Relaxed point defects in Ag2HgSiTe2Se2 (C2)

Each is one defect in a periodic cell, named by the atoms that it adds and removes. Nearby atoms may have rearranged, and its site needn't be the most stable one. Unless it was free, the lattice is the bulk crystal's, which may come from another functional.

One interstitial Ga atom (Ag12GaHg6Se12Si6Te12, charge +3), loosely relaxed in r2SCAN+rVV10:
49
Lattice="-4.0978 9.0846 -5.4803 4.0978 9.0846 5.4803 5.1808 0 -10.8775" pbc="T T T"
Se 1.693 10.49 -14.237
Ag 2.61 6.112 -12.57
Ag 2.81 11.96 -12.405
Te 0.734 7.965 -11.708
Hg 5.171 2.842 -10.88
Ga 5.15 6.282 -10.894
Hg 5.182 10.397 -10.87
Hg 5.179 15.699 -10.875
Te 3.106 4.823 -10.052
Te 2.768 10.978 -9.824
Ag 0.902 8.929 -9.125
Se 5.465 7.677 -8.903
Se -1.051 10.689 -8.948
Se 5.606 13.671 -8.886
Si 3.879 0.32 -8.095
Si 3.818 12.504 -8.065
Si 3.779 6.337 -8.002
Se 1.997 7.487 -7.283
Se 1.989 13.579 -7.238
Ag 0.084 5.678 -7.09
Ag 6.876 8.711 -6.853
Ag 0.069 11.778 -6.925
Te -1.836 7.777 -6.572
Te 4.876 10.802 -6.475
Te 4.888 4.794 -6.363
Hg 2.586 3.58 -5.438
Hg 2.588 9.662 -5.442
Hg 2.588 15.623 -5.441
Te 0.283 4.795 -4.516
Te 0.302 10.805 -4.412
Te 7.007 7.785 -4.321
Ag -1.7 8.72 -4.052
Ag 5.081 11.755 -3.952
Ag 5.102 5.685 -3.79
Se 3.178 7.485 -3.602
Se 3.181 13.577 -3.638
Si 1.392 6.344 -2.882
Si 1.294 0.321 -2.79
Si 1.355 12.499 -2.81
Se -0.296 7.697 -2
Se -0.431 13.654 -1.972
Se 6.226 10.687 -1.931
Ag 4.271 8.928 -1.762
Te 2.413 10.976 -1.053
Te 2.04 4.847 -0.813
Te 4.439 7.965 0.822
Ag 2.348 11.97 1.524
Ag 2.589 6.116 1.727
Se 3.48 10.492 3.35

One interstitial Ga atom (Ag12GaHg6Se12Si6Te12, charge +1), relaxed in r2SCAN+rVV10:
49
Lattice="-4.0978 9.0846 -5.4803 4.0978 9.0846 5.4803 5.1808 0 -10.8775" pbc="T T T"
Se 1.602 10.633 -14.598
Ag 2.597 11.885 -12.599
Ag 2.606 5.902 -12.469
Te 0.76 8.005 -12.006
Hg 5.107 15.599 -10.863
Hg 5.156 3.727 -10.827
Hg 5.193 9.557 -10.77
Te 2.931 10.999 -9.988
Te 2.835 4.903 -9.915
Ag 1.289 8.936 -9.33
Se -1.004 10.545 -9.008
Ga -0.66 7.16 -8.911
Se 5.64 7.502 -8.911
Se 5.692 13.613 -8.921
Si 3.898 0.429 -8.302
Si 3.83 6.387 -8.097
Si 3.879 12.49 -8.138
Se 2.026 13.575 -7.344
Se 2.048 7.517 -7.235
Ag 6.772 8.92 -7.078
Ag -0.061 11.889 -7.025
Ag 0.248 5.503 -6.905
Te 4.796 4.778 -6.386
Te -1.91 7.906 -6.371
Te 4.844 10.903 -6.404
Hg 2.33 15.938 -6.052
Hg 2.52 3.523 -5.397
Hg 2.624 9.676 -5.319
Te 6.972 7.908 -4.521
Te 0.31 10.927 -4.469
Te 0.272 4.755 -4.305
Ag 5.124 5.809 -3.872
Ag -1.532 8.91 -3.786
Ag 5.081 11.905 -3.849
Se 3.105 7.544 -3.529
Se 3.036 13.518 -3.444
Si 1.243 0.431 -2.679
Si 1.298 6.438 -2.686
Si 1.26 12.382 -2.609
Se -0.51 7.55 -1.864
Se 6.194 10.602 -1.932
Se -0.524 13.562 -1.838
Ag 4.293 8.77 -1.58
Te 2.283 4.907 -0.903
Te 2.274 10.78 -0.933
Te 4.323 7.922 1.06
Ag 2.365 11.736 1.604
Ag 2.498 5.785 1.701
Se 3.575 10.666 3.614

One interstitial Ga atom (Ag12GaHg6Se12Si6Te12, charge -1), loosely relaxed in r2SCAN+rVV10:
49
Lattice="-4.0978 9.0846 -5.4803 4.0978 9.0846 5.4803 5.1808 0 -10.8775" pbc="T T T"
Se 1.603 10.937 -14.554
Ag 2.413 5.833 -12.524
Ag 2.647 11.809 -12.336
Te 1.257 8.303 -12.095
Te 2.859 5.02 -9.929
Te 2.994 10.599 -9.918
Ag 0.677 8.64 -9.358
Se 5.661 13.491 -8.974
Se -1.125 10.607 -8.935
Se 5.703 7.519 -8.811
Si 4.036 0.525 -8.269
Si 3.895 12.231 -8.238
Si 3.835 6.458 -8.064
Se 2.027 13.259 -7.564
Se 2.011 7.586 -7.309
Ag 6.71 9.091 -6.999
Ag -0.012 5.817 -6.937
Ag 0.008 11.698 -6.9
Hg 2.487 15.96 -6.743
Te 4.819 4.838 -6.367
Te -1.827 8.022 -6.275
Te 4.808 10.961 -6.23
Hg 2.562 3.475 -5.521
Hg 2.559 9.58 -5.397
Te 7.15 7.952 -4.497
Te 0.377 4.784 -4.428
Te 0.278 10.794 -4.34
Ga 2.714 16.166 -4.133
Ag 5.244 5.895 -3.863
Ag 5.163 12.094 -3.684
Ag -1.794 8.906 -3.617
Se 3.209 7.589 -3.492
Se 2.962 13.575 -3.43
Si 1.439 6.382 -2.742
Si 1.27 12.335 -2.578
Si 1.144 0.519 -2.501
Se -0.432 7.38 -1.949
Se 6.214 10.535 -1.907
Se -0.509 13.521 -1.793
Ag 4.326 8.627 -1.339
Te 2.485 4.951 -0.907
Te 2.341 10.734 -0.915
Hg 0.072 9.34 -0.079
Hg 0.083 3.954 0.047
Hg 0.098 15.597 0.038
Te 4.136 8.039 1.379
Ag 2.493 11.778 1.586
Ag 2.472 5.717 1.755
Se 3.54 10.875 3.758

One interstitial Ga atom (Ag12GaHg6Se12Si6Te12, atomic moments summing to 0.7 μB), loosely relaxed in r2SCAN+rVV10:
49
Lattice="-4.0978 9.0846 -5.4803 4.0978 9.0846 5.4803 5.1808 0 -10.8775" pbc="T T T"
Se 1.647 10.83 -14.571
Ag 2.577 5.843 -12.556
Ag 2.604 11.832 -12.393
Te 1.005 8.15 -12.102
Te 2.868 5.008 -9.933
Te 2.943 10.722 -9.927
Ag 0.856 8.771 -9.349
Se -1.085 10.628 -8.986
Se 5.667 13.56 -8.997
Se 5.7 7.527 -8.866
Si 3.99 0.53 -8.314
Si 3.894 12.347 -8.234
Si 3.853 6.453 -8.078
Se 2.052 13.398 -7.478
Se 2.03 7.57 -7.297
Ag 6.751 9.096 -7.097
Ag -0.07 11.877 -6.995
Ag 0.096 5.703 -6.942
Hg 2.422 16.022 -6.644
Te 4.831 4.854 -6.356
Te -1.833 7.972 -6.374
Te 4.833 10.968 -6.319
Hg 2.545 3.555 -5.495
Hg 2.588 9.63 -5.432
Te 7.098 7.989 -4.554
Te 0.322 10.907 -4.455
Te 0.317 4.794 -4.382
Ga 2.905 16.187 -3.856
Ag 5.239 5.949 -3.841
Ag -1.614 8.97 -3.765
Ag 5.169 12.051 -3.776
Se 3.158 7.618 -3.53
Se 3 13.553 -3.457
Si 1.374 6.449 -2.753
Si 1.184 0.536 -2.574
Si 1.268 12.362 -2.602
Se -0.487 7.492 -1.958
Se 6.22 10.596 -1.927
Se -0.515 13.53 -1.806
Ag 4.292 8.716 -1.431
Te 2.407 5.029 -0.907
Te 2.314 10.758 -0.92
Hg 0.041 9.426 -0.017
Hg 0.038 15.644 -0.012
Hg 0.071 3.908 0.057
Te 4.261 8.019 1.255
Ag 2.428 11.76 1.614
Ag 2.532 5.79 1.761
Se 3.578 10.85 3.732

One interstitial Ga atom (Ag12GaHg6Se12Si6Te12, charge +2, atomic moments summing to 0.7 μB), loosely relaxed in r2SCAN+rVV10:
49
Lattice="-4.0978 9.0846 -5.4803 4.0978 9.0846 5.4803 5.1808 0 -10.8775" pbc="T T T"
Se 1.624 10.709 -14.535
Ag 2.601 5.821 -12.565
Ag 2.584 11.828 -12.413
Te 0.766 7.962 -12.006
Hg 5.196 3.762 -10.844
Hg 5.189 9.51 -10.847
Te 2.896 4.979 -9.942
Te 2.864 10.752 -9.906
Ag 0.893 8.715 -9.338
Se -1.032 10.62 -9.036
Se 5.61 13.546 -8.979
Se 5.729 7.537 -8.91
Si 3.93 0.482 -8.262
Si 3.844 12.368 -8.172
Si 3.899 6.441 -8.112
Se 1.931 13.392 -7.439
Se 2.075 7.559 -7.296
Ag 6.688 9.034 -7.057
Ag -0.229 11.846 -6.95
Ag 0.395 5.488 -6.938
Hg 2.364 15.862 -6.635
Te 4.833 4.838 -6.367
Te -1.849 7.972 -6.369
Te 4.815 10.961 -6.295
Hg 2.513 3.632 -5.466
Hg 2.621 9.605 -5.34
Te 7.083 7.955 -4.539
Te 0.348 10.916 -4.447
Te 0.247 4.783 -4.321
Ag 5.217 5.947 -3.868
Ag 5.225 12.043 -3.757
Ag -1.56 8.98 -3.729
Se 3.121 7.578 -3.495
Se 3.044 13.592 -3.475
Ga 3.022 16.127 -3.431
Si 1.31 6.445 -2.7
Si 1.246 0.523 -2.645
Si 1.268 12.396 -2.6
Se -0.53 7.519 -1.889
Se 6.19 10.579 -1.877
Se -0.523 13.525 -1.788
Ag 4.278 8.706 -1.44
Te 2.308 4.988 -0.867
Te 2.309 10.779 -0.919
Hg 0.014 15.607 -0.013
Te 4.579 7.796 1.153
Ag 2.367 11.749 1.615
Ag 2.564 5.821 1.771
Se 3.569 10.715 3.647
